Relaxed crystal structures

Rb2CuVCl6 (C2/m), relaxed in r2SCAN+rVV10:
{"group": "C2/m", "cell": {"a": 16.639, "b": 6.968, "c": 11.654, "beta": 133.85}, "sites": [["Rb", "4i", 0.3334, 0, 0.2013], ["Rb", "4i", 0.3374, 0, 0.7151], ["Cu", "4i", 0.0107, 0, 0.2741], ["V", "2a", 0, 0, 0], ["V", "2c", 0, 0, 0.5], ["Cl", "4i", 0.1584, 0, 0.2805], ["Cl", "4i", 0.1606, 0, 0.7823], ["Cl", "8j", 0.0831, 0.2436, 0.9644], ["Cl", "8j", 0.0856, 0.2473, 0.4697]]}

Rb2CuCl4 (Cmce), relaxed in r2SCAN+rVV10:
{"group": "Cmce", "cell": {"a": 15.576, "b": 7.033, "c": 7.033}, "sites": [["Rb", "8d", 0.3603, 0, 0], ["Cu", "4a", 0, 0, 0], ["Cl", "8d", 0.1518, 0, 0], ["Cl", "8f", 0, 0.2286, 0.2286]]}

Rb2CuCl4 (I4/mmm), relaxed in r2SCAN+rVV10:
{"group": "I4/mmm", "cell": {"a": 4.901, "c": 15.655}, "sites": [["Rb", "4e", 0, 0, 0.3595], ["Cu", "2a", 0, 0, 0], ["Cl", "4e", 0, 0, 0.1512], ["Cl", "4c", 0, 0.5, 0]]}

CuCl2 (C2/m), relaxed in r2SCAN+rVV10:
{"group": "C2/m", "cell": {"a": 6.758, "b": 3.289, "c": 6.752, "beta": 122.05}, "sites": [["Cu", "2a", 0, 0, 0], ["Cl", "4i", 0.509, 0, 0.2375]]}

CuVCl3 (P63/m), relaxed in r2SCAN+rVV10:
{"group": "P6_3/m", "cell": {"a": 6.242, "c": 5.965}, "sites": [["Cu", "2d", "2/3", "1/3", 0.25], ["V", "2b", 0, 0, 0], ["Cl", "6h", 0.3051, 0.98, 0.25]]}

Rb3V2Cl7 (Cmmm), relaxed in r2SCAN+rVV10:
{"group": "Cmmm", "cell": {"a": 16.215, "b": 5.711, "c": 6.953}, "sites": [["Rb", "2a", 0, 0, 0], ["Rb", "4h", 0.3701, 0, 0.5], ["V", "4e", 0.25, 0.25, 0], ["Cl", "2d", 0, 0, 0.5], ["Cl", "4g", 0.3765, 0, 0], ["Cl", "8o", 0.1898, 0, 0.2476]]}

Rb2VCl4 (Cmcm), relaxed in r2SCAN+rVV10:
{"group": "Cmcm", "cell": {"a": 6.817, "b": 20.388, "c": 5.648}, "sites": [["Rb", "4c", 0, 0.6007, 0.25], ["Rb", "4c", 0, 0.8046, 0.25], ["V", "4a", 0, 0, 0], ["Cl", "4c", 0, 0.0996, 0.25], ["Cl", "4c", 0, 0.2866, 0.25], ["Cl", "8g", 0.2527, 0.9509, 0.25]]}

Rb3VCl5 (Cmcm), relaxed in r2SCAN+rVV10:
{"group": "Cmcm", "cell": {"a": 6.752, "b": 28.878, "c": 5.497}, "sites": [["Rb", "4c", 0, 0.5729, 0.25], ["Rb", "4c", 0, 0.7191, 0.25], ["Rb", "4c", 0, 0.8608, 0.25], ["V", "4a", 0, 0, 0], ["Cl", "4c", 0, 0.0713, 0.25], ["Cl", "4c", 0, 0.2074, 0.25], ["Cl", "4c", 0, 0.3491, 0.25], ["Cl", "8g", 0.2554, 0.9648, 0.25]]}

Rb3VCl5 (P21/m), relaxed in r2SCAN+rVV10:
{"group": "P2_1/m", "cell": {"a": 6.823, "b": 5.662, "c": 12.879, "beta": 93.06}, "sites": [["Rb", "2e", 0.5273, 0.25, 0.1619], ["Rb", "2e", 0.0256, 0.25, 0.6865], ["Rb", "2e", 0.3294, 0.25, 0.4443], ["V", "2a", 0, 0, 0], ["Cl", "2e", 0.0293, 0.25, 0.1593], ["Cl", "2e", 0.7373, 0.25, 0.9287], ["Cl", "2e", 0.2428, 0.25, 0.9201], ["Cl", "2e", 0.5333, 0.25, 0.6743], ["Cl", "2e", 0.8357, 0.25, 0.4298]]}

VCl3 (R-3), relaxed in r2SCAN+rVV10:
{"group": "R-3", "cell": {"a": 5.998, "c": 17.205}, "sites": [["V", "6c", 0, 0, 0.3333], ["Cl", "18f", 0.3467, 0.0003, 0.0782]]}

Rb7V2Cl11 (C2/m), relaxed in r2SCAN+rVV10:
{"group": "C2/m", "cell": {"a": 29.103, "b": 5.643, "c": 6.815, "beta": 96.48}, "sites": [["Rb", "2c", 0, 0, 0.5], ["Rb", "4i", 0.5512, 0, 0.2006], ["Rb", "4i", 0.1106, 0, 0.8791], ["Rb", "4i", 0.6783, 0, 0.4751], ["V", "4e", 0.25, 0.25, 0], ["Cl", "2a", 0, 0, 0], ["Cl", "4i", 0.5569, 0, 0.7006], ["Cl", "4i", 0.1054, 0, 0.3735], ["Cl", "4i", 0.679, 0, 0.9771], ["Cl", "4i", 0.7822, 0, 0.7605], ["Cl", "4i", 0.7853, 0, 0.2687]]}

Rb7V2Cl11 (C2/m), relaxed in r2SCAN+U:
{"group": "C2/m", "cell": {"a": 29.65, "b": 5.761, "c": 6.882, "beta": 96.51}, "sites": [["Rb", "2c", 0, 0, 0.5], ["Rb", "4i", 0.5504, 0, 0.2039], ["Rb", "4i", 0.1102, 0, 0.8773], ["Rb", "4i", 0.6794, 0, 0.4744], ["V", "4e", 0.25, 0.25, 0], ["Cl", "2a", 0, 0, 0], ["Cl", "4i", 0.5563, 0, 0.7045], ["Cl", "4i", 0.1045, 0, 0.3717], ["Cl", "4i", 0.6802, 0, 0.9779], ["Cl", "4i", 0.7813, 0, 0.7608], ["Cl", "4i", 0.7855, 0, 0.2653]]}
